Relaxed surfaces of MnFeF5 (Cmcm)

Miller indices refer to the conventional cell with roughly a = 3.8 Å, b = 10.1 Å, c = 9.9 Å. A slab's termination, or an adsorbate's site, needn't be the most stable one. Unless it was free, the lattice is the bulk crystal's, which may come from another functional.

A (110) slab (40 F, 8 Fe and 8 Mn atoms), relaxed in r2SCAN+U with the first 22 atoms held:
56
Lattice="5.4367 0 0 0 9.7697 0 0 0 27.9177" pbc="T T F"
F 3.023 2.442 11.529
F 2.871 5.977 11.61
F 2.871 8.678 11.61
Mn 1.293 0 12.187
Mn 1.293 4.885 12.187
F 5.152 1.092 12.764
F 5.152 3.793 12.764
F 5 7.327 12.844
Fe 3.894 2.442 13.221
F 2.581 1.046 13.69
F 2.581 3.839 13.69
F 1.298 5.931 14.228
F 1.298 8.724 14.228
Fe 5.422 7.327 14.697
F 4.316 2.442 15.073
F 4.164 5.977 15.154
F 4.164 8.678 15.154
Mn 2.586 0 15.731
Mn 2.586 4.885 15.731
F 1.008 1.092 16.308
F 1.008 3.793 16.308
F 0.857 7.327 16.388
F 4.284 5.986 7.444
F 4.284 8.669 7.444
F 1.608 5.964 7.715
Fe 2.954 7.327 7.671
F 1.608 8.691 7.715
F 1.438 2.442 8.109
Mn 0.147 0.008 8.713
Mn 0.147 4.877 8.713
F 3.931 1.127 9.128
F 3.931 3.758 9.128
F 3.199 7.327 9.496
Fe 2.607 2.442 9.571
F 1.388 0.957 10.2
F 1.388 3.927 10.2
F 5.416 5.978 10.592
F 5.416 8.677 10.592
Fe 4.103 7.327 11.161
Fe 5.213 2.442 16.756
F 3.9 1.093 17.326
F 3.9 3.792 17.326
F 2.492 5.843 17.718
F 2.492 8.812 17.718
Fe 1.272 7.327 18.347
F 0.68 2.442 18.422
F 5.385 6.012 18.79
F 5.385 8.643 18.79
Mn 3.733 4.893 19.205
Mn 3.733 9.762 19.205
F 2.441 7.327 19.81
F 2.273 1.079 20.202
Fe 0.926 2.442 20.247
F 2.273 3.806 20.202
F 5.033 1.101 20.474
F 5.033 3.784 20.474

A (111) slab (80 F, 16 Fe and 16 Mn atoms), relaxed in r2SCAN+U with the first 46 atoms held:
112
Lattice="10.9052 0 0 4.1317 10.3891 0 0 0 27.2604" pbc="T T F"
F 5.451 4.904 11.262
F 10.903 4.904 11.262
F 9.331 10.014 11.63
F 14.784 10.014 11.63
F 2.895 4.618 12.187
F 8.348 4.618 12.187
Fe 4.148 6.048 12.204
Fe 9.601 6.048 12.204
F 5.451 7.53 12.212
F 10.903 7.53 12.212
Mn 6.773 3.392 12.368
Mn 12.226 3.392 12.368
Fe 3.946 0.735 12.532
Fe 9.399 0.735 12.532
F 5.199 2.165 12.549
F 10.652 2.165 12.549
F 6.775 9.642 12.524
F 12.228 9.642 12.524
F 2.895 7.158 13.106
F 8.348 7.158 13.106
F 2.644 1.879 13.474
F 8.096 1.879 13.474
F 5.032 5.476 13.786
F 10.484 5.476 13.786
Mn 6.773 7.985 14.03
Mn 12.226 7.985 14.03
F 4.383 0.105 14.273
F 9.836 0.105 14.273
F 6.772 3.702 14.585
F 12.224 3.702 14.585
F 5.199 8.812 14.953
F 10.652 8.812 14.953
F 4.216 3.416 15.51
F 9.669 3.416 15.51
Fe 5.469 4.846 15.527
Fe 10.922 4.846 15.527
F 6.772 6.328 15.535
F 12.224 6.328 15.535
Mn 2.642 2.19 15.691
Mn 8.094 2.19 15.691
F 8.096 8.44 15.847
F 13.549 8.44 15.847
F 1.068 0.963 15.872
F 6.52 0.963 15.872
Fe 3.946 9.922 15.855
Fe 9.399 9.922 15.855
F 8.375 8.299 7.352
F 13.827 8.299 7.352
F 3.386 0.892 7.941
F 8.839 0.892 7.941
F 1.265 3.047 7.919
F 6.718 3.047 7.919
F 4.184 5.754 8.155
F 9.636 5.754 8.155
Mn 8.826 9.941 8.589
Mn 14.278 9.941 8.589
F 6.885 5.963 8.722
F 12.338 5.963 8.722
Fe 2.96 7.044 8.765
Fe 8.413 7.044 8.765
Fe 2.366 2.033 9.074
Fe 7.819 2.033 9.074
Mn 5.527 4.426 9.093
Mn 10.979 4.426 9.093
F 1.018 0.507 9.232
F 6.47 0.507 9.232
F 3.867 3.191 9.222
F 9.32 3.191 9.222
F 4.547 8.347 9.279
F 9.999 8.347 9.279
F 7.398 8.683 9.677
F 12.851 8.683 9.677
F 1.318 2.997 10.375
F 6.771 2.997 10.375
F 3.343 6.538 10.56
F 8.796 6.538 10.56
F 3.104 1.08 10.754
F 8.557 1.08 10.754
Mn 5.67 9.211 10.798
Mn 11.123 9.211 10.798
F 4.179 5.92 16.478
F 9.632 5.92 16.478
F 4.059 0.596 16.96
F 9.511 0.596 16.96
F 6.233 4.131 17.166
F 11.686 4.131 17.166
F 4.873 9.344 17.402
F 10.326 9.344 17.402
Mn 8.082 6.823 17.472
Mn 13.535 6.823 17.472
F 2.654 2.472 17.72
F 8.107 2.472 17.72
F 6.599 7.694 18.594
F 12.051 7.694 18.594
Fe 1.555 3.516 18.874
Fe 7.007 3.516 18.874
F 2.287 5.215 18.906
F 7.739 5.215 18.906
Mn 3.885 1.176 19.108
Mn 9.337 1.176 19.107
F 3.947 7.515 19.058
F 9.4 7.514 19.058
Fe 5.23 8.888 19.153
Fe 10.683 8.888 19.153
F 5.384 2.665 19.251
F 10.836 2.665 19.251
F 6.572 10.16 19.576
F 12.024 10.16 19.576
F 9.39 10.152 19.799
F 14.843 10.152 19.799
F 2.6 2.623 20.158
F 8.053 2.623 20.158

A (001) slab (40 F, 8 Fe and 8 Mn atoms), relaxed in r2SCAN+U with the first 30 atoms held:
56
Lattice="5.4367 0 0 2.5861 7.0881 0 0 0 33.8193" pbc="T T F"
Mn 0 0 12.025
Mn 1.293 3.544 12.025
F 3.859 0.577 13.117
F 1.288 1.503 13.071
F 5.152 4.121 13.117
F 2.581 5.047 13.071
Fe 2.601 1.034 14.467
F 3.023 2.887 14.467
Fe 3.894 4.578 14.467
F 4.316 6.431 14.467
F 3.859 0.577 15.818
F 5.152 4.121 15.818
F 1.288 1.503 15.864
F 2.581 5.047 15.864
Mn 0 0 16.91
Mn 1.293 3.544 16.91
F 5.442 2.041 17.956
F 2.871 2.967 18.001
F 6.735 5.585 17.956
F 4.164 6.511 18.001
F 3.707 0.657 19.352
Fe 4.129 2.51 19.352
F 5 4.201 19.352
Fe 5.422 6.054 19.352
F 5.442 2.041 20.748
F 2.871 2.967 20.703
F 6.735 5.585 20.748
F 4.164 6.511 20.703
Mn 0 0 21.795
Mn 1.293 3.544 21.795
F 3.583 3.28 7.994
F 6.12 5.615 8.082
F 6.159 2.645 8.576
Mn 2.087 4.377 8.763
F 3.537 6.009 8.844
F 3.482 0.907 9.354
Fe 4.504 2.555 9.455
Fe 5.228 6.245 9.642
F 5.12 4.288 10.224
F 2.703 3.27 10.53
F 6.943 5.845 10.689
F 5.349 1.918 11.06
F 4.417 6.724 11.267
F 4.898 3.908 22.552
F 1.38 1.626 22.759
F 2.372 4.787 23.131
F 4.025 0.274 23.29
F 4.195 6.344 23.593
Fe 4.087 4.387 24.176
Fe 2.227 0.988 24.363
F 3.248 2.637 24.465
F 5.778 4.624 24.974
Mn 7.229 6.256 25.057
F 0.572 0.898 25.242
F 3.196 5.017 25.737
F 3.147 0.265 25.825

A (100) slab (120 F, 24 Fe and 24 Mn atoms), relaxed in r2SCAN+U with the first 56 atoms held:
168
Lattice="9.7697 0 0 0 20.4299 0 0 0 23.7716" pbc="T T F"
F 1.092 1.663 10.949
F 3.793 1.663 10.949
F 7.327 1.833 10.926
F 5.931 5.785 10.913
F 8.724 5.785 10.913
Fe 7.327 7.18 10.928
F 5.977 8.518 10.936
F 8.678 8.518 10.936
Mn 0 10.198 10.943
Mn 4.885 10.198 10.943
F 1.092 11.878 10.949
F 3.793 11.878 10.949
F 7.327 12.048 10.926
F 5.931 16 10.913
F 8.724 16 10.913
Fe 7.327 17.394 10.928
F 5.977 18.733 10.936
F 8.678 18.733 10.936
Mn 0 20.413 10.943
Mn 4.885 20.413 10.943
Fe 2.442 3.002 10.957
F 1.046 4.396 10.973
F 3.839 4.396 10.973
F 2.442 8.348 10.959
Fe 2.442 13.217 10.957
F 1.046 14.611 10.973
F 3.839 14.611 10.973
F 2.442 18.563 10.959
F 5.931 0.669 12.799
F 8.724 0.669 12.799
Fe 7.327 2.064 12.815
F 2.442 3.232 12.845
F 5.977 3.402 12.823
F 8.678 3.402 12.823
Mn 0 5.082 12.829
Mn 4.885 5.082 12.829
F 1.092 6.762 12.835
F 3.793 6.762 12.835
F 7.327 6.932 12.812
Fe 2.442 8.101 12.843
F 5.931 10.884 12.799
F 8.724 10.884 12.799
Fe 7.327 12.279 12.815
F 2.442 13.447 12.845
F 5.977 13.617 12.823
F 8.678 13.617 12.823
Mn 0 15.297 12.829
Mn 4.885 15.297 12.829
F 1.092 16.977 12.835
F 3.793 16.977 12.835
F 7.327 17.147 12.812
Fe 2.442 18.316 12.843
F 1.046 9.495 12.859
F 3.839 9.495 12.859
F 1.046 19.71 12.859
F 3.839 19.71 12.859
F 1.121 1.531 6.81
F 3.764 1.531 6.81
F 5.997 8.668 6.792
F 8.657 8.668 6.792
F 1.121 11.746 6.81
F 3.764 11.746 6.81
F 5.997 18.882 6.792
F 8.657 18.882 6.792
F 7.327 1.491 7.163
Fe 2.442 2.903 7.231
Fe 7.327 7.303 7.206
F 2.442 8.752 7.199
F 7.327 11.705 7.163
Fe 2.442 13.118 7.231
Fe 7.327 17.518 7.206
F 2.442 18.967 7.199
F 5.989 6.002 7.337
F 8.665 6.002 7.337
F 5.989 16.217 7.337
F 8.665 16.217 7.337
F 1.105 4.205 7.38
F 3.78 4.205 7.38
F 1.105 14.419 7.38
F 3.779 14.419 7.38
Mn 0.032 10.183 7.471
Mn 4.853 10.183 7.471
Mn 0.032 20.398 7.471
Mn 4.853 20.398 7.471
Fe 7.327 2.065 8.936
Fe 7.327 12.28 8.936
F 5.974 3.392 8.989
F 8.68 3.392 8.989
Mn 4.889 5.091 9.011
Mn 9.765 5.091 9.011
F 1.089 6.792 8.989
F 3.796 6.792 8.989
F 7.327 7.506 9.038
Fe 2.442 8.114 8.967
F 5.974 13.607 8.989
F 8.68 13.607 8.989
Mn 4.889 15.306 9.011
Mn 9.765 15.306 9.011
F 1.089 17.007 8.989
F 3.796 17.007 8.989
F 7.327 17.721 9.038
Fe 2.442 18.329 8.967
F 5.907 0.658 9.125
F 8.748 0.658 9.125
F 2.442 2.702 9.066
F 5.907 10.873 9.125
F 8.748 10.873 9.125
F 2.442 12.917 9.065
F 1.03 9.516 9.181
F 3.855 9.516 9.181
F 1.03 19.731 9.181
F 3.855 19.731 9.181
F 1.022 4.407 14.646
F 3.863 4.407 14.646
F 5.914 5.764 14.59
F 8.74 5.764 14.59
F 1.022 14.622 14.646
F 3.863 14.622 14.646
F 5.914 15.979 14.591
F 8.74 15.979 14.591
F 7.327 2.363 14.706
F 2.442 7.774 14.734
F 7.327 12.578 14.706
F 2.442 17.989 14.734
F 1.09 1.673 14.782
F 3.795 1.673 14.782
Fe 2.442 3 14.836
Fe 7.327 7.166 14.804
F 5.974 8.488 14.783
F 8.681 8.488 14.783
Mn 0.005 10.189 14.76
Mn 4.88 10.189 14.76
F 1.09 11.888 14.782
F 3.795 11.888 14.782
Fe 2.442 13.215 14.836
Fe 7.327 17.381 14.804
F 5.974 18.703 14.783
F 8.681 18.703 14.783
Mn 0.005 20.404 14.76
Mn 4.88 20.404 14.76
Mn 4.917 5.097 16.301
Mn 9.738 5.097 16.301
Mn 4.917 15.312 16.301
Mn 9.738 15.312 16.301
F 5.99 0.861 16.391
F 8.664 0.861 16.391
F 1.104 9.278 16.434
F 3.78 9.278 16.434
F 5.99 11.076 16.391
F 8.664 11.076 16.391
F 1.105 19.493 16.434
F 3.78 19.493 16.434
Fe 7.327 2.162 16.54
Fe 7.327 12.377 16.54
F 2.442 3.575 16.608
F 7.327 6.529 16.573
Fe 2.442 7.977 16.566
F 2.442 13.79 16.608
F 7.327 16.743 16.573
Fe 2.442 18.192 16.566
F 6.005 3.534 16.961
F 8.649 3.534 16.961
F 1.112 6.613 16.98
F 3.773 6.613 16.98
F 6.005 13.749 16.961
F 8.649 13.749 16.961
F 1.112 16.828 16.98
F 3.773 16.828 16.98
